Relaxed surfaces of KBaSnTaO6 (F-43m)

Miller indices refer to the conventional cell with roughly a = 8.1 Å. A slab's termination, or an adsorbate's site, needn't be the most stable one. Unless it was free, the lattice is the bulk crystal's, which may come from another functional.

A (100) slab (3 Ba, 3 K, 18 O, 3 Sn and 3 Ta atoms), relaxed in r2SCAN with the first 10 atoms held:
30
Lattice="5.7467 0 0 0 5.7467 0 0 0 25.9991" pbc="T T F"
Ta 0 0 11.964
O 1.408 1.408 11.964
O 4.339 1.408 11.964
Sn 2.873 2.873 11.964
O 1.408 4.339 11.964
O 4.339 4.339 11.964
O 0 0 13.955
Ba 2.873 0 13.995
K 0 2.873 13.995
O 2.873 2.873 14.036
O 1.463 1.489 7.76
O 4.284 1.489 7.76
O 1.463 4.257 7.76
O 4.284 4.257 7.76
Sn 0 0 7.911
Ta 2.873 2.873 7.952
O 2.873 2.873 9.807
O 0 0 9.899
K 2.873 0 9.913
Ba 0 2.873 9.957
O 1.459 1.47 16.004
O 4.288 1.47 16.004
O 1.459 4.276 16.004
O 4.288 4.276 16.004
Sn 0 0 16.15
Ta 2.873 2.873 16.126
Ba 0 2.873 18.048
O 2.873 2.873 18.006
O 0 0 18.137
K 2.873 0 18.11

A (110) slab (4 Ba, 4 K, 24 O, 4 Sn and 4 Ta atoms), relaxed in r2SCAN:
40
Lattice="5.7467 0 0 0 8.1271 0 0 0 27.3504" pbc="T T F"
O 1.466 0.085 8.077
O 4.263 4.017 8.214
K 2.818 6.118 8.955
Ba 2.81 1.987 9.111
O 0.003 2.103 9.432
Ta 5.509 4.074 9.534
O 0.005 6.025 9.462
Sn 0.145 8.11 9.459
O 1.606 4.043 10.543
O 4.185 0.005 10.61
O 4.456 4.062 11.048
O 1.392 8.126 11.035
Ta 2.932 0.003 12.223
O 2.9 1.987 12.231
Sn 2.789 4.063 12.224
O 2.901 6.14 12.241
K 0.014 2.014 12.268
Ba 0.018 6.12 12.295
O 4.436 0.003 13.524
O 1.247 4.062 13.586
O 4.184 4.067 13.827
O 1.627 8.126 13.765
Ba 2.855 2.056 15.055
O 5.719 2.076 15.109
Ta 5.688 4.067 15.127
K 2.86 6.078 15.083
O 5.72 6.051 15.119
Sn 0.084 8.126 15.127
O 1.481 4.063 16.315
O 4.164 8.126 16.302
O 4.435 4.069 16.74
O 1.267 8.106 16.807
Ta 3.111 0.01 17.817
O 2.868 1.962 17.888
Sn 2.729 4.046 17.891
O 2.871 6.167 17.918
Ba 0.063 6.051 18.24
K 0.056 2.054 18.396
O 4.357 8.08 19.136
O 1.408 4.149 19.274

A (311) slab (5 Ba, 5 K, 30 O, 5 Sn and 5 Ta atoms), relaxed in r2SCAN with the first 16 atoms held:
50
Lattice="5.7467 0 0 -2.8734 9.5299 0 0 0 28.0399" pbc="T T F"
Ta 0 3.465 12.188
K 0 0 12.801
O -1.408 4.739 12.789
O 1.408 4.739 12.789
O 0 9.513 12.837
Sn 2.873 6.064 13.413
O 0 2.616 13.99
Ba 2.873 2.599 14.026
O -1.408 7.39 14.038
O 1.408 7.39 14.038
Ta 0 8.664 14.639
O 1.465 0.407 15.239
O 4.282 0.407 15.239
K 0 5.198 15.251
O 2.873 5.181 15.288
Sn 0 1.733 15.864
K 0 8.817 7.883
O 2.873 8.807 8.057
Sn 0 5.276 8.496
Ba 0 1.663 9.116
O 2.873 1.764 9.113
O -1.433 6.554 9.168
O 1.433 6.554 9.168
Ta 2.873 7.834 9.627
K 2.873 4.333 10.319
O 0 4.253 10.371
O -1.476 9.071 10.41
O 1.476 9.071 10.41
Sn 2.873 0.897 10.89
Ba 0 6.968 11.501
O 2.873 6.933 11.606
O 1.409 2.189 11.68
O 4.338 2.189 11.68
Ba 2.873 7.67 16.274
O 0 7.875 16.525
O 1.426 2.995 16.649
O 4.321 2.995 16.649
Ta 2.873 4.244 17.243
K 2.873 0.893 17.729
O 0 0.695 17.828
O -1.419 5.557 17.847
O 1.419 5.557 17.847
Sn 0 6.908 18.226
O 2.873 3.425 18.895
Ba 0 3.323 19.088
O -1.391 8.095 19.158
O 1.391 8.095 19.158
Ta 2.873 9.224 19.375
O 0.755 1.038 20.623
O 4.991 1.038 20.623

A (211) slab (7 Ba, 7 K, 42 O, 7 Sn and 7 Ta atoms), relaxed in r2SCAN with the first 26 atoms held:
70
Lattice="5.7467 0 0 0 14.0766 0 0 0 27.4126" pbc="T T F"
O 2.873 1.196 12.031
Ba 0 1.173 12.064
Sn 0 4.692 12.064
K 0 8.211 12.064
O 2.873 8.188 12.097
Ta 0 11.73 12.064
O 1.465 5.888 12.91
O 4.282 5.888 12.91
O 1.408 12.88 12.877
O 4.339 12.88 12.877
Sn 2.873 0 13.723
K 2.873 3.519 13.723
Ta 2.873 7.038 13.723
O 0 10.581 13.69
Ba 2.873 10.557 13.723
O 0 3.496 13.756
O 1.465 8.188 14.536
O 4.282 8.188 14.536
O 1.408 1.196 14.569
O 4.339 1.196 14.569
O 2.873 5.888 15.349
Ta 0 2.346 15.382
Ba 0 5.865 15.382
Sn 0 9.384 15.382
K 0 12.904 15.382
O 2.873 12.88 15.415
O 4.993 6.205 7.392
O 0.758 6.262 7.371
O 0.032 13.073 7.389
K 0.013 3.655 8.246
Ba 0.108 10.806 8.465
O 2.784 10.705 8.801
Sn 0.001 0.138 8.877
O 2.874 3.668 8.929
Ta 5.743 7.128 8.959
O 4.308 8.213 9.447
O 1.449 1.274 9.534
O 4.287 1.26 9.528
O 1.463 8.16 9.474
Ta 2.874 2.45 10.3
O 5.737 5.84 10.29
Sn 2.874 9.516 10.341
Ba 2.871 5.796 10.404
O 0.009 12.865 10.383
K 2.881 12.929 10.387
O 1.461 3.549 11.236
O 4.292 3.54 11.235
O 1.371 10.554 11.294
O 4.366 10.569 11.274
O 1.365 3.557 16.148
O 4.382 3.557 16.148
O 1.441 10.52 16.255
O 4.307 10.521 16.256
Ba 2.873 1.157 17.029
K 2.874 8.25 17.028
O 0 1.237 17.061
Sn 2.873 4.567 17.135
O 0 8.22 17.137
Ta 2.873 11.66 17.138
O 1.445 12.826 17.888
O 4.301 12.827 17.888
O 1.475 5.893 18.047
O 4.273 5.893 18.046
Ta 0 6.936 18.491
O 2.873 3.234 18.554
O 2.874 10.5 18.592
Sn 0 14.019 18.709
Ba 5.745 10.482 18.807
K 0 3.4 18.851
O -0.001 7.98 19.952
